Relaxed structures: amorphous Si0.7Ca0.3O1.7 on GaN

The learned potential PET-MAD made the insulator by melting and quenching. DFT then relaxed each cell, the stacks only partly.

A periodic stack with two interfaces, and hydrogen caps where the channel is cut (Ca13Ga120H18N120O84Si31), relaxed in r2SCAN:
386
Lattice="9.5674 5.5237 0 -9.5674 5.5237 0 0 0 48.0337" pbc="T T T"
Ga -4.783 2.765 0.043
Ga 4.799 2.78 0.036
Ga -1.609 8.292 0.017
Ga -1.578 2.768 0.079
Ga -3.18 5.569 0.076
Ga 0.028 5.543 0.253
N 0.004 1.825 0.618
N -4.805 4.605 0.595
N 1.595 4.589 0.636
N 3.214 7.333 0.563
N -6.382 7.356 0.588
N 6.368 7.358 0.598
N 1.595 10.037 0.576
N -1.579 4.612 0.69
N 4.793 4.603 0.691
N -3.186 7.367 0.701
N -0.058 7.368 0.727
N -1.569 10.136 0.668
Ga 0.01 1.839 2.572
Ga 3.189 1.844 2.553
Ga -4.796 4.606 2.582
Ga -1.595 4.604 2.639
Ga 1.612 4.59 2.588
Ga 4.783 4.604 2.591
Ga 7.977 4.608 2.592
Ga -3.19 7.374 2.615
Ga 3.193 7.351 2.559
Ga 6.374 7.354 2.589
Ga 1.594 10.114 2.557
Ga -0.013 7.379 2.653
N 0 0 3.237
N -4.784 2.762 3.237
N -1.595 2.762 3.237
N 1.595 2.762 3.237
N 4.784 2.762 3.237
N -6.378 5.524 3.237
N -3.189 5.524 3.237
N 0 5.524 3.237
N 3.189 5.524 3.237
N 6.378 5.524 3.237
N -1.595 8.286 3.237
N 1.595 8.286 3.237
Ga 0 0 5.194
Ga -4.784 2.762 5.194
Ga -1.595 2.762 5.194
Ga 1.595 2.762 5.194
Ga 4.784 2.762 5.194
Ga -6.378 5.524 5.194
Ga -3.189 5.524 5.194
Ga 0 5.524 5.194
Ga 3.189 5.524 5.194
Ga 6.378 5.524 5.194
Ga -1.595 8.286 5.194
Ga 1.595 8.286 5.194
N -3.189 1.841 5.834
N 0 1.841 5.834
N 3.189 1.841 5.834
N -7.973 4.603 5.834
N -4.784 4.603 5.834
N -1.595 4.603 5.834
N 1.595 4.603 5.834
N 4.784 4.603 5.834
N 7.973 4.603 5.834
N -3.189 7.365 5.834
N 0 7.365 5.834
N 3.189 7.365 5.834
Ga -3.189 1.841 7.792
Ga 0 1.841 7.792
Ga 3.189 1.841 7.792
Ga -7.973 4.603 7.792
Ga -4.784 4.603 7.792
Ga -1.595 4.603 7.792
Ga 1.595 4.603 7.792
Ga 4.784 4.603 7.792
Ga 7.973 4.603 7.792
Ga -3.189 7.365 7.792
Ga 0 7.365 7.792
Ga 3.189 7.365 7.792
N 0 0 8.432
N -4.784 2.762 8.432
N -1.595 2.762 8.432
N 1.595 2.762 8.432
N 4.784 2.762 8.432
N -6.378 5.524 8.432
N -3.189 5.524 8.432
N 0 5.524 8.432
N 3.189 5.524 8.432
N 6.378 5.524 8.432
N -1.595 8.286 8.432
N 1.595 8.286 8.432
Ga 0 0 10.389
Ga -4.784 2.762 10.389
Ga -1.595 2.762 10.389
Ga 1.595 2.762 10.389
Ga 4.784 2.762 10.389
Ga -6.378 5.524 10.389
Ga -3.189 5.524 10.389
Ga 0 5.524 10.389
Ga 3.189 5.524 10.389
Ga 6.378 5.524 10.389
Ga -1.595 8.286 10.389
Ga 1.595 8.286 10.389
N -3.189 1.841 11.029
N 0 1.841 11.029
N 3.189 1.841 11.029
N -7.973 4.603 11.029
N -4.784 4.603 11.029
N -1.595 4.603 11.029
N 1.595 4.603 11.029
N 4.784 4.603 11.029
N 7.973 4.603 11.029
N -3.189 7.365 11.029
N 0 7.365 11.029
N 3.189 7.365 11.029
H -3.189 1.841 12.049
H 0 1.841 12.049
H 3.189 1.841 12.049
H -7.973 4.603 12.049
H -1.595 4.603 12.049
H 4.784 4.603 12.049
H -3.189 7.365 12.049
H 0 7.365 12.049
H 3.189 7.365 12.049
H -3.189 1.841 16.009
H 0 1.841 16.009
H 3.189 1.841 16.009
H -7.973 4.603 16.009
H -1.595 4.603 16.009
H 4.784 4.603 16.009
H -3.189 7.365 16.009
H 0 7.365 16.009
H 3.189 7.365 16.009
N -3.189 1.841 17.029
N 0 1.841 17.029
N 3.189 1.841 17.029
N -7.973 4.603 17.029
N -4.784 4.603 17.029
N -1.595 4.603 17.029
N 1.595 4.603 17.029
N 4.784 4.603 17.029
N 7.973 4.603 17.029
N -3.189 7.365 17.029
N 0 7.365 17.029
N 3.189 7.365 17.029
Ga 0 0 17.669
Ga -4.784 2.762 17.669
Ga -1.595 2.762 17.669
Ga 1.595 2.762 17.669
Ga 4.784 2.762 17.669
Ga -6.378 5.524 17.669
Ga -3.189 5.524 17.669
Ga 0 5.524 17.669
Ga 3.189 5.524 17.669
Ga 6.378 5.524 17.669
Ga -1.595 8.286 17.669
Ga 1.595 8.286 17.669
N 0 0 19.626
N -4.784 2.762 19.626
N -1.595 2.762 19.626
N 1.595 2.762 19.626
N 4.784 2.762 19.626
N -6.378 5.524 19.626
N -3.189 5.524 19.626
N 0 5.524 19.626
N 3.189 5.524 19.626
N 6.378 5.524 19.626
N -1.595 8.286 19.626
N 1.595 8.286 19.626
Ga -3.189 1.841 20.266
Ga 0 1.841 20.266
Ga 3.189 1.841 20.266
Ga -7.973 4.603 20.266
Ga -4.784 4.603 20.266
Ga -1.595 4.603 20.266
Ga 1.595 4.603 20.266
Ga 4.784 4.603 20.266
Ga 7.973 4.603 20.266
Ga -3.189 7.365 20.266
Ga 0 7.365 20.266
Ga 3.189 7.365 20.266
N -3.189 1.841 22.223
N 0 1.841 22.223
N 3.189 1.841 22.223
N -7.973 4.603 22.223
N -4.784 4.603 22.223
N -1.595 4.603 22.223
N 1.595 4.603 22.223
N 4.784 4.603 22.223
N 7.973 4.603 22.223
N -3.189 7.365 22.223
N 0 7.365 22.223
N 3.189 7.365 22.223
Ga 0 0 22.863
Ga -4.784 2.762 22.863
Ga -1.595 2.762 22.863
Ga 1.595 2.762 22.863
Ga 4.784 2.762 22.863
Ga -6.378 5.524 22.863
Ga -3.189 5.524 22.863
Ga 0 5.524 22.863
Ga 3.189 5.524 22.863
Ga 6.378 5.524 22.863
Ga -1.595 8.286 22.863
Ga 1.595 8.286 22.863
N 0 0 24.82
N -4.784 2.762 24.82
N -1.595 2.762 24.82
N 1.595 2.762 24.82
N 4.784 2.762 24.82
N -6.378 5.524 24.82
N -3.189 5.524 24.82
N 0 5.524 24.82
N 3.189 5.524 24.82
N 6.378 5.524 24.82
N -1.595 8.286 24.82
N 1.595 8.286 24.82
Ga 0.007 1.848 25.439
Ga 4.784 4.594 25.414
Ga 7.969 4.605 25.435
Ga 3.19 1.841 25.491
Ga -3.192 1.857 25.488
Ga -4.792 4.603 25.487
Ga -1.586 4.606 25.486
Ga 1.581 4.593 25.461
Ga -3.192 7.371 25.479
Ga -0.002 7.364 25.492
Ga 3.201 7.387 25.492
Ga 1.602 10.117 25.47
N 4.776 4.593 27.32
N 0.042 1.853 27.353
N -4.799 4.622 27.427
N 1.568 4.587 27.407
N 7.95 4.647 27.357
N -3.195 7.384 27.438
N 1.592 10.084 27.415
N 3.203 1.85 27.451
N -3.179 1.889 27.469
N -1.572 4.615 27.463
N -0.012 7.36 27.456
N 3.234 7.417 27.478
Ga 3.176 5.53 27.907
Ga 6.339 5.538 27.948
Ga 0.007 11.04 27.914
Ga -3.2 5.533 28.008
Ga -1.534 2.76 28.056
Ga 1.618 2.756 28.089
Ga 4.783 2.788 28.057
Ga -6.409 5.524 28.148
Ga 0.022 5.524 28.126
Ga 1.584 8.265 28.096
Ga -1.602 8.35 28.087
Ga -4.734 2.837 28.207
O -0.073 0.179 29.748
O 3.238 5.3 29.697
O 5.937 5.469 29.773
O -1.735 8.664 29.84
O -1.131 2.642 29.865
O -6.595 5.492 29.919
O -3.193 5.53 29.857
O 1.476 2.454 29.965
O 4.722 3.088 29.973
O 0.302 5.547 30.006
O 1.562 7.987 29.978
O -4.524 3.203 30.074
Si 4.588 4.719 30.324
Si 0.097 1.666 30.382
Si -3.762 4.399 30.924
Si 0.985 6.748 30.861
Ca 7.74 5.024 31.002
Ca -2.783 7.345 31.139
Ca -6.688 3.863 31.386
Ca -6.262 7.082 31.461
O -0.28 7.252 31.814
O -4.85 5.122 31.912
O 4.519 5.074 31.896
O -0.107 1.53 31.971
Ca -0.427 3.91 31.973
O -2.582 4.127 31.999
O 2.127 6.362 31.974
Si 3.196 5.405 32.813
O -4.436 7.846 32.851
O -2.234 9.543 32.897
O -7.471 5.325 33.103
O 2.569 4.025 33.3
Si -0.538 7.178 33.434
O -2.186 7.083 33.587
Si -3.184 8.509 33.704
O -0.091 5.599 33.752
Ca -3.741 5.13 33.901
Ca -0.182 10.891 33.891
O 3.823 6.377 33.987
O 0.134 8.371 34.219
O 3.496 8.965 34.312
Si -6.874 4.911 34.555
Ca 3.761 2.761 34.806
Si 4.199 7.622 34.938
O -1.317 1.375 34.95
O -3.787 2.518 35.019
O -1.752 4.056 34.982
O -5.72 5.918 35.127
O -3.719 8.841 35.151
Si -0.496 5.091 35.277
Si -2.204 2.524 35.521
O -8.05 4.804 35.666
O 0.785 4.227 35.873
O -0.807 6.346 36.163
O 3.684 7.271 36.422
Ca 0.269 8.298 36.435
O -2.152 2.67 37.152
Si 1.112 4.568 37.428
Ca -6.547 5.115 37.627
O 1.63 6.082 37.603
Si 2.804 7.237 37.799
O 2.342 3.571 37.915
O 2.018 8.622 37.913
O -0.212 4.187 38.277
Si -1.516 3.224 38.519
O -4.643 5.579 38.629
O 1.696 1.228 39.016
O 3.74 6.832 39.014
Si 2.418 2.722 39.287
O -0.955 1.908 39.374
O -2.576 4.038 39.38
Si -3.52 5.351 39.708
O -2.432 6.595 40.005
Si 0.449 1.64 40.091
O 3.784 2.683 40.081
O 1.195 3.101 40.379
O 3.4 5.145 40.73
Si 3.81 6.89 40.656
O 3.919 8.619 40.672
O 0.086 6.981 41.104
O -4.098 5.104 41.24
O 5.346 6.624 41.215
Si 3.998 3.764 41.331
Si -1.531 6.742 41.328
O 0.461 0.673 41.365
O 5.577 3.723 41.548
Si -5.379 4.26 41.721
O -6.621 5.334 41.796
O 2.501 7.047 41.759
O -1.482 5.271 42.028
O -2.133 2.518 42.079
Ca 1.375 4.781 42.088
Si 1.098 7.701 42.169
O -1.862 8.055 42.239
O 0.9 9.293 42.2
Si -8.133 5.295 42.319
Si 6.466 6.749 42.338
O 7.345 5.354 42.467
Si -2.801 9.334 42.604
O 3.142 3.47 42.655
Si -1.573 3.868 42.834
O -0.081 3.545 43.3
O -5.218 3.689 43.253
O 0.862 7.011 43.663
O -8.231 5.907 43.849
O 5.728 6.99 43.776
O -2.592 4.116 44.064
O -3.302 9.129 44.114
Si 4.619 8.03 44.327
O 3.257 7.292 44.69
Ca -0.17 2.015 44.935
O 1.512 9.156 44.917
Ca 3.332 3.329 44.961
Si 1.691 7.563 44.987
Si -8 5.164 45.346
Si -2.884 3.978 45.627
Si -3.077 9.159 45.728
O -4.34 3.126 45.771
O 1.498 2.672 46.104
O -6.632 5.5 46.112
O 3.271 5.057 46.164
O 6.502 5.179 46.236
O -9.342 5.572 46.169
O -1.742 8.393 46.233
O -1.742 3.008 46.27
O -3.029 5.393 46.314
O -4.404 8.339 46.263
O 1.214 7.135 46.452
Ga 1.594 2.768 47.889
Ga 3.214 5.451 47.857
Ga -6.411 5.524 47.952
Ga 6.373 5.481 48.026
Ga 1.548 8.144 48.024
Ga 0.004 11.02 48.021

A periodic stack with two interfaces, and hydrogen caps where the channel is cut (Ca13Ga120H18N120O84Si31), relaxed in r2SCAN:
386
Lattice="9.5674 5.5237 0 -9.5674 5.5237 0 0 0 47.1332" pbc="T T T"
Ga -9.524 5.538 0.003
Ga 3.195 5.503 0.01
Ga 1.587 8.304 0.026
Ga -6.409 5.546 0.1
Ga -3.178 5.515 0.119
Ga 0.011 5.514 0.051
Ga -1.592 8.293 0.355
N 6.325 7.387 0.537
N -0.033 1.869 0.602
N 3.188 1.879 0.648
N -4.787 4.586 0.605
N 4.842 4.576 0.572
N 3.173 7.354 0.646
N -1.597 4.602 0.7
N 1.594 4.601 0.652
N 7.982 4.619 0.659
N -3.195 7.364 0.68
N 0.004 7.365 0.67
N 1.581 10.121 0.707
Ga -3.201 1.851 2.533
Ga 4.797 4.598 2.548
Ga -0.004 1.854 2.561
Ga 3.186 1.856 2.586
Ga -4.789 4.588 2.582
Ga -1.591 4.594 2.617
Ga 1.599 4.597 2.587
Ga 7.972 4.63 2.624
Ga -3.21 7.361 2.644
Ga 0.019 7.356 2.639
Ga 3.194 7.363 2.583
Ga 1.588 10.125 2.619
N 0 0 3.237
N -4.784 2.762 3.237
N -1.595 2.762 3.237
N 1.595 2.762 3.237
N 4.784 2.762 3.237
N -6.378 5.524 3.237
N -3.189 5.524 3.237
N 0 5.524 3.237
N 3.189 5.524 3.237
N 6.378 5.524 3.237
N -1.595 8.286 3.237
N 1.595 8.286 3.237
Ga 0 0 5.194
Ga -4.784 2.762 5.194
Ga -1.595 2.762 5.194
Ga 1.595 2.762 5.194
Ga 4.784 2.762 5.194
Ga -6.378 5.524 5.194
Ga -3.189 5.524 5.194
Ga 0 5.524 5.194
Ga 3.189 5.524 5.194
Ga 6.378 5.524 5.194
Ga -1.595 8.286 5.194
Ga 1.595 8.286 5.194
N -3.189 1.841 5.835
N 0 1.841 5.835
N 3.189 1.841 5.835
N -7.973 4.603 5.835
N -4.784 4.603 5.835
N -1.595 4.603 5.835
N 1.595 4.603 5.835
N 4.784 4.603 5.835
N 7.973 4.603 5.835
N -3.189 7.365 5.835
N 0 7.365 5.835
N 3.189 7.365 5.835
Ga -3.189 1.841 7.792
Ga 0 1.841 7.792
Ga 3.189 1.841 7.792
Ga -7.973 4.603 7.792
Ga -4.784 4.603 7.792
Ga -1.595 4.603 7.792
Ga 1.595 4.603 7.792
Ga 4.784 4.603 7.792
Ga 7.973 4.603 7.792
Ga -3.189 7.365 7.792
Ga 0 7.365 7.792
Ga 3.189 7.365 7.792
N 0 0 8.432
N -4.784 2.762 8.432
N -1.595 2.762 8.432
N 1.595 2.762 8.432
N 4.784 2.762 8.432
N -6.378 5.524 8.432
N -3.189 5.524 8.432
N 0 5.524 8.432
N 3.189 5.524 8.432
N 6.378 5.524 8.432
N -1.595 8.286 8.432
N 1.595 8.286 8.432
Ga 0 0 10.389
Ga -4.784 2.762 10.389
Ga -1.595 2.762 10.389
Ga 1.595 2.762 10.389
Ga 4.784 2.762 10.389
Ga -6.378 5.524 10.389
Ga -3.189 5.524 10.389
Ga 0 5.524 10.389
Ga 3.189 5.524 10.389
Ga 6.378 5.524 10.389
Ga -1.595 8.286 10.389
Ga 1.595 8.286 10.389
N -3.189 1.841 11.029
N 0 1.841 11.029
N 3.189 1.841 11.029
N -7.973 4.603 11.029
N -4.784 4.603 11.029
N -1.595 4.603 11.029
N 1.595 4.603 11.029
N 4.784 4.603 11.029
N 7.973 4.603 11.029
N -3.189 7.365 11.029
N 0 7.365 11.029
N 3.189 7.365 11.029
H -3.189 1.841 12.049
H 0 1.841 12.049
H 3.189 1.841 12.049
H -7.973 4.603 12.049
H -1.595 4.603 12.049
H 4.784 4.603 12.049
H -3.189 7.365 12.049
H 0 7.365 12.049
H 3.189 7.365 12.049
H -3.189 1.841 16.009
H 0 1.841 16.009
H 3.189 1.841 16.009
H -7.973 4.603 16.009
H -1.595 4.603 16.009
H 4.784 4.603 16.009
H -3.189 7.365 16.009
H 0 7.365 16.009
H 3.189 7.365 16.009
N -3.189 1.841 17.029
N 0 1.841 17.029
N 3.189 1.841 17.029
N -7.973 4.603 17.029
N -4.784 4.603 17.029
N -1.595 4.603 17.029
N 1.595 4.603 17.029
N 4.784 4.603 17.029
N 7.973 4.603 17.029
N -3.189 7.365 17.029
N 0 7.365 17.029
N 3.189 7.365 17.029
Ga 0 0 17.669
Ga -4.784 2.762 17.669
Ga -1.595 2.762 17.669
Ga 1.595 2.762 17.669
Ga 4.784 2.762 17.669
Ga -6.378 5.524 17.669
Ga -3.189 5.524 17.669
Ga 0 5.524 17.669
Ga 3.189 5.524 17.669
Ga 6.378 5.524 17.669
Ga -1.595 8.286 17.669
Ga 1.595 8.286 17.669
N 0 0 19.626
N -4.784 2.762 19.626
N -1.595 2.762 19.626
N 1.595 2.762 19.626
N 4.784 2.762 19.626
N -6.378 5.524 19.626
N -3.189 5.524 19.626
N 0 5.524 19.626
N 3.189 5.524 19.626
N 6.378 5.524 19.626
N -1.595 8.286 19.626
N 1.595 8.286 19.626
Ga -3.189 1.841 20.266
Ga 0 1.841 20.266
Ga 3.189 1.841 20.266
Ga -7.973 4.603 20.266
Ga -4.784 4.603 20.266
Ga -1.595 4.603 20.266
Ga 1.595 4.603 20.266
Ga 4.784 4.603 20.266
Ga 7.973 4.603 20.266
Ga -3.189 7.365 20.266
Ga 0 7.365 20.266
Ga 3.189 7.365 20.266
N -3.189 1.841 22.223
N 0 1.841 22.223
N 3.189 1.841 22.223
N -7.973 4.603 22.223
N -4.784 4.603 22.223
N -1.595 4.603 22.223
N 1.595 4.603 22.223
N 4.784 4.603 22.223
N 7.973 4.603 22.223
N -3.189 7.365 22.223
N 0 7.365 22.223
N 3.189 7.365 22.223
Ga 0 0 22.863
Ga -4.784 2.762 22.863
Ga -1.595 2.762 22.863
Ga 1.595 2.762 22.863
Ga 4.784 2.762 22.863
Ga -6.378 5.524 22.863
Ga -3.189 5.524 22.863
Ga 0 5.524 22.863
Ga 3.189 5.524 22.863
Ga 6.378 5.524 22.863
Ga -1.595 8.286 22.863
Ga 1.595 8.286 22.863
N 0 0 24.82
N -4.784 2.762 24.82
N -1.595 2.762 24.82
N 1.595 2.762 24.82
N 4.784 2.762 24.82
N -6.378 5.524 24.82
N -3.189 5.524 24.82
N 0 5.524 24.82
N 3.189 5.524 24.82
N 6.378 5.524 24.82
N -1.595 8.286 24.82
N 1.595 8.286 24.82
Ga -1.586 4.591 25.424
Ga -0.004 1.843 25.465
Ga -3.199 1.85 25.464
Ga -4.794 4.602 25.473
Ga 1.579 4.603 25.466
Ga 4.788 4.584 25.466
Ga 7.976 4.604 25.459
Ga -6.371 7.363 25.508
Ga -3.183 7.386 25.461
Ga 0 7.383 25.471
Ga 3.198 7.36 25.463
Ga 1.601 10.112 25.531
N -1.6 4.571 27.35
N -0.023 1.837 27.382
N 4.805 4.52 27.403
N 1.517 4.63 27.406
N 7.973 4.622 27.382
N 3.246 7.316 27.394
N -3.133 7.374 27.418
N 0.001 7.426 27.409
N 6.311 7.39 27.395
N -4.778 4.628 27.476
N -6.361 7.349 27.454
N 1.627 10.053 27.568
Ga -3.139 5.537 27.837
Ga 6.338 5.544 27.947
Ga 0.012 0.02 28.025
Ga 3.197 5.436 27.978
Ga -0.082 5.577 28.015
Ga -1.633 2.739 28.078
Ga -4.814 2.781 28.107
Ga 1.573 2.772 28.055
Ga 1.651 8.113 28.141
Ga -1.584 8.322 28.117
Ga -6.372 5.547 28.189
Ga -4.743 8.227 28.206
O -0.962 6.095 29.588
O 3.228 4.916 29.731
O 1.533 2.577 29.809
O -1.896 2.835 29.836
O 6.486 5.693 29.802
O 1.876 7.161 29.773
O 9.229 5.629 29.865
O -4.495 7.735 29.931
O -1.821 8.905 29.931
O -5.133 2.987 30.005
O -6.258 5.388 30.068
Si 7.838 4.954 30.316
Si 2.387 5.904 30.671
Si -5.968 4.056 30.943
Ca -0.138 2.239 31.076
Ca 3.169 2.176 31.123
Si -0.39 6.202 31.086
O 0.947 5.272 31.245
Ca -3.385 2.083 31.254
O -0.082 7.705 31.614
Ca -3.209 8.099 31.65
O 2.231 9.086 31.631
O 7.682 5.251 31.94
O -1.646 5.741 32.05
O 3.378 6.063 31.985
O -4.944 4.342 32.233
O -1.714 3.084 32.547
O 4.493 3.629 32.481
O 1.505 1.638 32.642
Si 1.06 8.433 32.553
Si 3.709 4.876 33.096
Si -1.714 4.534 33.167
O 0.19 9.679 33.16
Si 8.431 5.006 33.381
O 2.257 4.363 33.669
O 1.547 7.506 33.721
Si -4.539 4.106 33.807
O -0.636 0.857 34.045
O -3.086 4.775 34.015
O 5.072 8.024 34.04
Si 0.921 1.346 34.066
O -0.376 4.821 34.111
O 7.293 4.354 34.294
O 4.502 5.556 34.347
Si 1.022 4.187 34.648
O -5.527 4.701 34.92
O -1.957 7.355 34.883
O 0.831 2.647 35.085
O -7.833 5.869 35.062
Si 4.813 6.887 35.185
Ca 0.152 6.995 35.254
Si -2.248 8.769 35.498
O -5.564 7.227 35.621
Si -6.349 5.799 35.761
O 1.234 5.02 36.037
O 6.141 6.778 36.108
O 3.602 7.244 36.207
O 5.92 3.436 36.28
O -0.961 9.201 36.481
Si 4.539 2.765 36.727
O 3.421 3.904 36.949
O 1.342 8.184 37.015
Ca 0.727 1.148 37.299
O -6.707 5.547 37.29
Si 1.99 4.494 37.432
Si 2.674 7.385 37.51
Si 6.704 6.861 37.628
O -1.322 1.695 37.725
Si 0.008 8.847 37.756
O 2.288 5.939 38.145
O -4.789 7.513 38.138
O 1.085 3.422 38.187
O 6.25 5.487 38.399
O -3.571 2.566 38.494
O -0.598 7.541 38.496
O 3.376 8.271 38.682
O 0.359 10.122 38.654
Ca -0.923 3.346 39.375
Ca -6.142 5.215 39.381
Si 4.763 8.043 39.575
Si -4.349 7.855 39.675
Si 5.672 5.268 39.911
Si -1.281 7.124 39.931
O -2.744 7.895 39.873
O 4.775 3.886 40.026
O -1.512 5.537 40.044
O 4.723 6.565 40.236
O -4.775 3.794 40.513
O -4.969 6.705 40.58
O -0.24 1.527 40.769
Ca -0.579 10.289 40.758
O 6.849 5.127 40.972
O -0.504 7.899 41.119
Ca -3.213 5.128 41.599
O -2.229 2.877 41.896
Si -0.844 2.092 42.149
Ca 6.072 3.793 42.587
O 0.309 2.922 42.951
O -1.285 0.862 43.188
O 2.64 4.036 43.208
O -1.534 5.131 43.194
O 4.837 5.517 43.214
O -7.21 6.813 43.244
O -2.973 7.253 43.163
Ca -0.552 7.278 43.266
O -6.902 4.025 43.37
O 2.617 6.867 43.408
O -4.869 5.628 43.596
Ca 6.093 7.349 43.607
Si 1.726 2.761 43.707
O -1.392 9.385 43.707
Si 3.354 5.399 43.789
Si -6.481 5.524 43.918
Si -3.85 6.676 44.341
Si 2.792 8.21 44.345
Si 8.296 5.288 44.413
Si -1.54 4.758 44.706
O 4.275 8.212 45.118
O 1.538 2.8 45.289
O -1.889 3.26 45.261
O 6.915 5.708 45.252
O -4.531 7.8 45.275
O 0.014 10.988 45.345
O 3.318 5.313 45.387
O -0.29 5.537 45.389
O -2.922 5.673 45.358
O 1.531 8.181 45.35
O -6.634 5.512 45.484
Ga 6.416 5.535 47.031
Ga 4.69 8.278 46.994
Ga -1.627 2.792 47.067
Ga 1.589 2.772 47.071
Ga -4.79 8.255 47.051
